Relaxed structures: β-In0.25Ga1.75O3/β-Al0.5In0.25Ga1.25O3 on β-Al0.5In0.5GaO3(001)

Each layer is strained to the substrate's lattice, and an alloy is one ordered cell. In a superlattice, the layers' middles were held while the interfaces relaxed.

A superlattice of the two layers (Al5Ga30In5O60), relaxed in r2SCAN:
100
Lattice="12.506 0 0 0 3.1 0 5.6845 0 28.2828" pbc="T T T"
O 8.18 1.55 0.456
O 1.832 0 0.668
Ga 4.718 1.55 1.093
Ga 11.211 0 1.243
O 5.688 0 1.378
O 12.2 1.55 1.485
In 7.816 0 1.785
Al 1.529 1.55 1.77
O 3.36 1.55 2.382
O 9.883 0 2.571
O 1.357 0 3.144
O 7.758 1.55 3.326
Ga 3.26 0 3.793
Al 9.68 1.55 3.953
O 5.229 0 4.086
O 11.539 1.55 4.208
Ga 6.21 1.55 4.391
Ga 12.524 0 4.479
O 2.956 1.55 4.932
O 9.419 0 5.041
O 6.819 1.55 6.091
O 12.953 0 6.278
Ga 3.347 1.55 6.721
Ga 9.833 0 6.843
O 4.319 0 6.999
O 10.819 1.55 7.11
In 6.446 0 7.416
Al 12.654 1.55 7.383
O 1.982 1.55 7.999
O 8.513 0 8.188
O 12.489 0 8.762
O 6.386 1.55 8.951
Ga 14.388 0 9.411
Al 8.312 1.55 9.572
O 3.855 0 9.704
O 10.167 1.55 9.832
Ga 4.836 1.55 10.011
Ga 11.152 0 10.1
O 14.084 1.55 10.551
O 8.051 0 10.66
O 5.439 1.55 11.711
O 11.585 0 11.9
Ga 14.468 1.55 12.344
Ga 8.474 0 12.458
O 2.927 0 12.62
O 9.455 1.55 12.741
In 5.048 0 13.034
Al 11.294 1.55 13.01
O 13.117 1.55 13.635
O 7.133 0 13.78
O 11.135 0 14.385
O 4.941 1.55 14.553
Ga 13.018 0 15.057
Ga 6.934 1.55 15.203
O 14.968 0 15.356
O 8.859 1.55 15.496
Ga 9.832 0 15.743
Ga 3.44 1.55 15.666
O 12.709 1.55 16.205
O 6.625 0 16.341
O 4.063 1.55 17.364
O 10.294 0 17.533
Ga 13.117 1.55 17.999
Ga 7.069 0 18.131
O 14.084 0 18.277
O 8.038 1.55 18.39
In 16.19 0 18.698
Ga 9.944 1.55 18.692
O 11.829 1.55 19.353
O 5.755 0 19.467
O 9.791 0 20.109
O 16.094 1.55 20.226
Ga 11.692 0 20.757
Ga 5.564 1.55 20.889
O 13.639 0 21.054
O 7.495 1.55 21.174
Ga 8.464 0 21.44
Ga 14.61 1.55 21.359
O 11.371 1.55 21.902
O 5.267 0 22.031
O 15.227 1.55 23.06
O 8.932 0 23.226
Ga 11.764 1.55 23.695
Ga 5.711 0 23.823
O 12.729 0 23.972
O 6.682 1.55 24.078
In 14.84 0 24.392
Ga 8.583 1.55 24.386
O 10.47 1.55 25.043
O 16.907 0 25.163
O 8.431 0 25.806
O 14.74 1.55 25.92
Ga 10.33 0 26.441
Ga 16.721 1.55 26.589
O 12.275 0 26.741
O 6.144 1.55 26.86
Ga 13.247 1.55 27.038
Ga 7.109 0 27.151
O 10.007 1.55 27.587
O 16.43 0 27.736
